Relaxed point defects in Ti3N2 (R-3c)

Each is one defect in a periodic cell, named by the atoms that it adds and removes. Nearby atoms may have rearranged, and its site needn't be the most stable one. Unless it was free, the lattice is the bulk crystal's, which may come from another functional.

O in place of one N atom (N31OTi48), relaxed in r2SCAN:
80
Lattice="5.1704 8.9555 0 0 -17.9109 0 0 -29.8516 -9.6088" pbc="T T T"
N 0.004 -44.772 -9.507
N 2.578 -40.299 -9.507
N 0 -35.822 -9.503
N 2.588 -31.351 -9.507
Ti 0.833 -40.342 -8.408
Ti 0.914 -37.316 -8.403
Ti 3.425 -35.872 -8.406
Ti 0.837 -34.284 -8.403
Ti 3.498 -32.84 -8.408
Ti 0.844 -31.396 -8.429
Ti 3.415 -29.807 -8.406
Ti 0.916 -28.349 -8.429
Ti 3.42 -26.91 -8.403
Ti 0.839 -25.328 -8.408
Ti 3.501 -23.876 -8.406
Ti 3.411 -20.855 -8.429
N 2.587 -34.332 -7.309
O 0 -29.852 -7.306
N 5.168 -29.852 -7.309
N 2.586 -25.371 -7.309
N 2.577 -28.367 -7.103
N 0 -23.881 -7.104
N 5.168 -23.87 -7.103
N 2.596 -19.407 -7.103
Ti 1.748 -32.878 -6.011
Ti 1.692 -29.86 -5.984
Ti 4.333 -28.406 -6.004
Ti 1.747 -26.825 -6.011
Ti 4.255 -25.371 -6.004
Ti 1.747 -23.932 -6.003
Ti 4.317 -22.357 -5.984
Ti 1.676 -20.897 -6.011
Ti 4.332 -19.427 -5.984
Ti 1.752 -17.866 -6.004
Ti 4.254 -16.413 -6.003
Ti 4.341 -13.388 -6.003
N 0.001 -26.864 -4.908
N 2.582 -22.389 -4.908
N 0 -17.911 -4.908
N 2.587 -13.436 -4.908
N 0 -29.852 -4.722
N 2.584 -25.377 -4.7
N 0.003 -20.896 -4.7
N 2.584 -16.416 -4.7
Ti 0.834 -25.42 -3.604
Ti 0.915 -22.389 -3.604
Ti 3.423 -20.94 -3.603
Ti 0.835 -19.359 -3.604
Ti 3.497 -17.912 -3.602
Ti 0.837 -16.464 -3.604
Ti 3.421 -14.879 -3.604
Ti 0.912 -13.432 -3.603
Ti 3.421 -11.983 -3.602
Ti 0.836 -10.405 -3.603
Ti 3.499 -8.955 -3.604
Ti 3.423 -5.926 -3.602
N 0 -23.881 -2.505
N 2.583 -19.403 -2.506
N 0 -14.928 -2.506
N 2.587 -10.447 -2.506
N 0 -17.911 -2.299
N 2.587 -13.431 -2.3
N 2.586 -4.48 -2.3
N 5.168 0 -2.3
Ti 1.746 -17.956 -1.198
Ti 1.673 -14.925 -1.204
Ti 4.335 -13.478 -1.199
Ti 1.749 -11.894 -1.203
Ti 4.258 -10.444 -1.198
Ti 1.748 -8.999 -1.204
Ti 4.337 -7.421 -1.198
Ti 1.671 -5.971 -1.199
Ti 4.337 -4.524 -1.203
Ti 1.749 -2.942 -1.204
Ti 4.255 -1.494 -1.203
Ti 4.335 1.538 -1.199
N 0 -11.941 -0.105
N 2.58 -7.464 -0.101
N 0.003 -2.989 -0.101
N 2.587 1.497 -0.101

One interstitial He atom (HeN24Ti36), relaxed in r2SCAN with the lattice free:
61
Lattice="-7.7732 13.4613 -0.0031 7.7707 -22.4369 0.0069 12.9456 -46.3746 9.6231" pbc="T T T"
N 2.591 -10.462 0.117
N 0.011 -5.963 0.103
N -2.593 -1.488 0.161
Ti -1.692 0.147 1.113
Ti 8.616 -26.869 1.218
Ti 6.041 -19.471 1.209
Ti 3.423 -17.902 1.224
Ti 3.384 -14.991 1.191
Ti 3.52 -11.955 1.221
Ti 0.84 -10.513 1.216
Ti 0.912 -7.466 1.206
Ti -1.668 -3.035 1.183
N 5.18 -17.949 2.318
N 2.598 -13.449 2.31
N -0.007 -8.976 2.32
N 7.769 -25.421 2.514
He 5.509 -23.409 2.48
N 5.2 -20.95 2.517
N 2.581 -16.449 2.519
Ti 12.088 -38.951 3.644
Ti 9.53 -34.421 3.621
Ti 9.455 -31.406 3.629
Ti 6.948 -29.954 3.624
Ti 6.856 -26.917 3.613
Ti 4.347 -19.398 3.621
Ti 1.748 -14.898 3.61
Ti 7.003 -23.907 3.676
Ti 4.216 -22.366 3.677
N 7.777 -28.41 4.717
N 5.175 -23.925 4.682
N 2.598 -19.43 4.726
N 10.34 -35.891 4.936
N 7.784 -31.389 4.946
N 5.194 -26.924 4.932
Ti 13.795 -47.808 6.024
Ti 11.199 -43.322 6.027
Ti 11.208 -40.419 6.026
Ti 8.615 -38.834 6.035
Ti 8.61 -35.93 6.031
Ti 8.695 -32.891 6.034
Ti 6.014 -31.45 6.013
Ti 6.104 -28.411 6.026
Ti 3.508 -23.931 6.027
N 10.367 -38.877 7.139
N 7.771 -34.387 7.123
N 5.19 -29.903 7.116
N 12.954 -46.361 7.321
N 10.368 -41.871 7.336
N 7.774 -37.384 7.332
Ti 17.292 -59.866 8.435
Ti 14.699 -55.381 8.43
Ti 14.638 -52.344 8.436
Ti 12.12 -50.886 8.435
Ti 12.027 -47.842 8.44
Ti 12.127 -44.807 8.414
Ti 9.442 -43.364 8.426
Ti 9.527 -40.332 8.433
Ti 6.929 -35.84 8.422
N 15.543 -53.859 9.527
N 12.964 -49.347 9.518
N 10.355 -44.836 9.506

One interstitial H atom (HN32Ti48), relaxed in r2SCAN with the lattice free:
81
Lattice="5.1704 8.9555 0 0 -17.9109 0 0 -29.8515 -9.614" pbc="T T T"
N 2.56 -40.293 -9.534
N 5.145 -35.814 -9.506
N 2.558 -31.339 -9.506
N 5.147 -26.861 -9.506
Ti 0.81 -40.343 -8.409
Ti 0.888 -37.313 -8.409
Ti 3.396 -35.861 -8.411
Ti 0.809 -34.278 -8.411
Ti 3.474 -32.83 -8.411
Ti 0.807 -31.38 -8.409
Ti 3.396 -29.801 -8.41
Ti 0.888 -28.352 -8.41
Ti 3.396 -26.904 -8.41
Ti 0.815 -25.321 -8.409
Ti 3.478 -23.874 -8.409
Ti 3.392 -20.842 -8.409
N 2.56 -34.323 -7.31
N 5.14 -29.847 -7.31
N 2.564 -25.371 -7.31
N 5.147 -20.885 -7.31
H 2.56 -22.382 -7.207
N 2.56 -28.353 -7.104
N 5.15 -23.874 -7.104
N 2.556 -19.393 -7.104
N 5.144 -14.925 -7.104
Ti 1.724 -32.875 -6.004
Ti 1.646 -29.846 -6.004
Ti 4.311 -28.398 -6.004
Ti 1.724 -26.814 -6.004
Ti 4.232 -25.363 -6.005
Ti 1.728 -23.923 -6.006
Ti 4.31 -22.333 -6.006
Ti 1.642 -20.891 -6.006
Ti 4.305 -19.444 -6.005
Ti 1.724 -17.86 -6.004
Ti 4.232 -16.412 -6.004
Ti 4.313 -13.385 -6.005
N 2.56 -22.382 -4.88
N 5.145 -17.906 -4.908
N 2.562 -13.426 -4.908
N 5.144 -8.948 -4.908
N 2.561 -25.366 -4.699
N 5.143 -20.89 -4.699
N 2.56 -16.412 -4.701
N 5.146 -11.936 -4.699
Ti 0.809 -25.411 -3.602
Ti 0.889 -22.381 -3.598
Ti 3.397 -20.936 -3.598
Ti 0.812 -19.352 -3.602
Ti 3.473 -17.904 -3.602
Ti 0.812 -16.457 -3.602
Ti 3.395 -14.875 -3.602
Ti 0.888 -13.429 -3.602
Ti 3.395 -11.98 -3.603
Ti 0.811 -10.396 -3.603
Ti 3.475 -8.95 -3.603
Ti 3.395 -5.92 -3.598
N 2.561 -19.397 -2.502
N 5.145 -14.919 -2.502
N 2.56 -10.442 -2.511
N 5.145 -5.965 -2.502
N 2.559 -13.427 -2.298
N 5.146 -8.95 -2.298
N 2.56 -4.471 -2.289
N 5.145 0.007 -2.298
Ti 1.725 -17.949 -1.198
Ti 1.647 -14.92 -1.198
Ti 4.308 -13.472 -1.198
Ti 1.723 -11.889 -1.202
Ti 4.231 -10.443 -1.202
Ti 1.725 -8.994 -1.202
Ti 4.311 -7.413 -1.198
Ti 1.645 -5.963 -1.197
Ti 4.309 -4.518 -1.197
Ti 1.725 -2.933 -1.197
Ti 4.232 -1.485 -1.198
Ti 4.308 1.544 -1.198
N 2.559 -7.458 -0.102
N 5.147 -2.979 -0.102
N 2.56 1.499 -0.1
N 5.144 5.978 -0.102

One interstitial Ni atom (N32NiTi48), relaxed in r2SCAN with the lattice free:
81
Lattice="5.1962 9.0001 0 0 -18.0002 0 0 -30.0003 -9.6303" pbc="T T T"
N 0.023 -44.974 -9.528
N 2.599 -40.503 -9.537
N 0.016 -36.037 -9.528
N 2.563 -31.499 -9.528
Ti 0.63 -40.505 -8.504
Ti 3.586 -24.207 -8.504
Ti 3.582 -20.797 -8.504
Ti 0.942 -37.497 -8.416
Ti 3.453 -36.01 -8.432
Ti 0.868 -34.49 -8.432
Ti 3.477 -33.01 -8.432
Ti 0.836 -31.571 -8.416
Ti 3.401 -29.956 -8.432
Ti 0.94 -28.471 -8.432
Ti 3.456 -27.082 -8.432
Ti 0.824 -25.442 -8.416
Ni 2.599 -22.503 -7.559
N 2.599 -34.503 -7.322
N 0.038 -29.988 -7.323
N 5.165 -29.979 -7.323
N 2.594 -25.543 -7.323
N 0.007 -33.037 -7.125
N 2.599 -28.503 -7.109
N 2.626 -19.481 -7.125
N 5.165 -14.991 -7.125
Ti 1.766 -33.054 -6.023
Ti 1.684 -29.998 -6.013
Ti 4.352 -28.548 -6.013
Ti 1.762 -26.963 -6.013
Ti 4.276 -25.516 -6.01
Ti 1.726 -24.056 -5.976
Ti 4.38 -22.483 -5.976
Ti 1.691 -20.971 -5.976
Ti 4.371 -19.545 -6.01
Ti 1.761 -17.949 -6.023
Ti 4.271 -16.506 -6.023
Ti 4.348 -13.448 -6.01
N 2.599 -22.503 -4.856
N 0.002 -18.001 -4.92
N 5.195 -18.003 -4.92
N 2.6 -13.504 -4.92
N 0.007 -29.993 -4.7
N 2.605 -25.513 -4.7
N 2.599 -16.503 -4.711
N 5.186 -12.003 -4.7
Ti 0.844 -25.554 -3.611
Ti 0.924 -22.504 -3.607
Ti 3.436 -21.052 -3.607
Ti 0.835 -19.458 -3.611
Ti 3.516 -18.003 -3.614
Ti 0.842 -16.547 -3.614
Ti 3.44 -14.959 -3.614
Ti 0.923 -13.498 -3.611
Ti 3.433 -12.049 -3.608
Ti 0.843 -10.452 -3.608
Ti 3.521 -9.008 -3.608
Ti 3.437 -5.953 -3.607
N 2.595 -19.497 -2.514
N 0.008 -15.002 -2.514
N 5.194 -15.009 -2.514
N 2.599 -10.503 -2.513
N 0 -18 -2.309
N 2.603 -13.504 -2.309
N 2.599 -4.503 -2.282
N 5.195 -0.005 -2.309
Ti 1.744 -18.041 -1.203
Ti 1.695 -14.993 -1.203
Ti 4.36 -13.578 -1.215
Ti 1.748 -11.949 -1.216
Ti 4.277 -10.517 -1.216
Ti 1.772 -9.043 -1.216
Ti 4.382 -7.44 -1.215
Ti 1.68 -6.001 -1.207
Ti 4.356 -4.549 -1.207
Ti 1.761 -2.958 -1.207
Ti 4.252 -1.491 -1.215
Ti 4.359 1.525 -1.203
N 2.597 -7.474 -0.132
N 0.027 -3.016 -0.132
N 5.173 -3.019 -0.132
N 2.599 1.497 -0.109

One interstitial B atom (BN32Ti48), relaxed in r2SCAN with the lattice free:
81
Lattice="5.1768 8.9665 0 0 -17.933 0 0 -29.8884 -9.6402" pbc="T T T"
N 0.003 -44.834 -9.543
N 0.001 -35.871 -9.543
N 2.587 -31.385 -9.543
Ti 0.823 -40.383 -8.436
Ti 0.916 -37.357 -8.443
Ti 3.428 -35.912 -8.45
Ti 0.839 -34.332 -8.45
Ti 3.501 -32.879 -8.45
Ti 0.843 -31.433 -8.443
Ti 3.418 -29.84 -8.439
Ti 0.925 -28.392 -8.439
Ti 3.426 -26.958 -8.439
Ti 0.833 -25.366 -8.443
Ti 3.5 -23.933 -8.436
Ti 3.446 -20.874 -8.436
N 2.59 -34.374 -7.347
N 0.016 -29.885 -7.337
N 5.165 -29.882 -7.337
N 2.588 -25.424 -7.337
B 2.59 -22.419 -7.236
N 0.014 -32.89 -7.135
N 2.59 -28.397 -7.126
N 2.591 -19.414 -7.135
N 5.163 -14.953 -7.135
Ti 1.761 -32.931 -6.033
Ti 1.678 -29.892 -6.022
Ti 4.34 -28.439 -6.022
Ti 1.751 -26.86 -6.022
Ti 4.263 -25.414 -6.029
Ti 1.733 -23.964 -6.036
Ti 4.356 -22.388 -6.036
Ti 1.679 -20.905 -6.036
Ti 4.346 -19.472 -6.029
Ti 1.753 -17.88 -6.033
Ti 4.254 -16.446 -6.033
Ti 4.336 -13.405 -6.029
N 0.001 -17.934 -4.929
N 5.176 -17.937 -4.929
N 2.592 -13.453 -4.929
N 2.59 -22.419 -4.832
N 0.005 -29.887 -4.711
N 2.591 -25.413 -4.711
N 2.59 -16.441 -4.725
N 5.173 -11.956 -4.711
Ti 0.832 -25.457 -3.615
Ti 0.918 -22.401 -3.604
Ti 3.441 -20.981 -3.604
Ti 0.838 -19.378 -3.615
Ti 3.499 -17.938 -3.626
Ti 0.839 -16.481 -3.626
Ti 3.431 -14.905 -3.626
Ti 0.922 -13.456 -3.615
Ti 3.424 -12.007 -3.618
Ti 0.836 -10.415 -3.618
Ti 3.509 -8.969 -3.618
Ti 3.409 -5.943 -3.604
N 2.59 -10.464 -2.559
N 2.59 -19.427 -2.515
N 0.003 -14.949 -2.515
N 5.175 -14.948 -2.515
N 0.004 -17.935 -2.317
N 2.589 -13.456 -2.317
N 2.59 -4.486 -2.273
N 5.176 0 -2.317
Ti 1.748 -17.978 -1.206
Ti 1.68 -14.945 -1.206
Ti 4.341 -13.504 -1.217
Ti 1.738 -11.902 -1.228
Ti 4.261 -10.482 -1.228
Ti 1.77 -9.007 -1.228
Ti 4.347 -7.426 -1.217
Ti 1.67 -5.981 -1.214
Ti 4.343 -4.535 -1.214
Ti 1.755 -2.943 -1.214
Ti 4.257 -1.494 -1.217
Ti 4.34 1.531 -1.206
N 2.588 -7.47 -0.121
N 0.006 -2.993 -0.121
N 5.174 -2.995 -0.121
N 2.59 1.492 -0.107
N 2.59 -10.464 0

One interstitial O atom (N32OTi48), relaxed in r2SCAN with the lattice free:
81
Lattice="5.1622 8.9411 0 0 -17.8822 0 0 -29.8037 -9.6619" pbc="T T T"
N 0.002 -44.709 -9.617
N 2.593 -40.237 -9.606
N 2.579 -31.306 -9.606
N 5.158 -26.818 -9.606
Ti 0.837 -40.287 -8.51
Ti 0.917 -37.255 -8.51
Ti 3.42 -35.81 -8.505
Ti 0.823 -34.243 -8.46
Ti 3.495 -32.791 -8.498
Ti 0.852 -31.348 -8.46
Ti 3.413 -29.761 -8.51
Ti 0.91 -28.316 -8.505
Ti 3.414 -26.869 -8.498
Ti 0.837 -25.295 -8.505
Ti 3.492 -23.83 -8.46
Ti 3.421 -20.819 -8.498
N 0.002 -38.748 -7.431
N 2.587 -34.282 -7.388
N 0.003 -29.801 -7.388
N 2.577 -25.338 -7.388
N 2.573 -28.313 -7.2
N 0.003 -23.856 -7.2
N 2.591 -19.369 -7.2
N 0.002 -32.787 -7.134
Ti 1.756 -32.833 -6.075
Ti 1.671 -29.801 -6.088
Ti 4.325 -28.34 -6.149
Ti 1.744 -26.782 -6.082
Ti 4.247 -25.343 -6.075
Ti 1.743 -23.894 -6.088
Ti 4.326 -22.304 -6.075
Ti 1.691 -20.873 -6.149
Ti 4.331 -19.416 -6.082
Ti 1.753 -17.843 -6.088
Ti 4.254 -16.399 -6.082
Ti 4.313 -13.384 -6.149
N 0.002 -26.826 -4.968
N 2.561 -22.353 -4.978
N 0.01 -17.906 -4.978
N 2.597 -13.398 -4.978
O 0.002 -20.866 -4.93
N 0.001 -29.803 -4.774
N 2.58 -25.338 -4.774
N 2.586 -16.397 -4.774
Ti 0.841 -25.388 -3.66
Ti 3.409 -20.907 -3.68
Ti 3.498 -17.878 -3.66
Ti 0.842 -16.445 -3.671
Ti 3.425 -14.854 -3.68
Ti 0.915 -13.407 -3.671
Ti 0.828 -10.391 -3.66
Ti 3.496 -8.953 -3.68
Ti 3.41 -5.922 -3.671
Ti 0.902 -22.331 -3.642
Ti 0.82 -19.354 -3.642
Ti 3.445 -11.972 -3.642
N 0.006 -23.836 -2.566
N 2.571 -19.377 -2.566
N 0.002 -14.905 -2.571
N 2.59 -10.443 -2.566
N 0.002 -20.866 -2.488
N 0.003 -17.901 -2.355
N 2.595 -13.406 -2.355
N 0.002 -8.944 -2.353
N 2.569 -4.467 -2.355
Ti 1.668 -14.907 -1.265
Ti 4.36 -13.418 -1.259
Ti 4.273 -10.482 -1.259
Ti 1.756 -8.991 -1.254
Ti 4.329 -7.406 -1.265
Ti 4.332 -4.519 -1.265
Ti 1.697 -2.933 -1.259
Ti 4.246 -1.5 -1.254
Ti 4.327 1.54 -1.254
Ti 1.747 -17.928 -1.245
Ti 1.747 -11.882 -1.245
Ti 1.673 -5.963 -1.245
N 2.587 -7.456 -0.15
N 5.16 -2.986 -0.15
N 2.582 1.492 -0.15
N 0.002 -2.984 -0.008
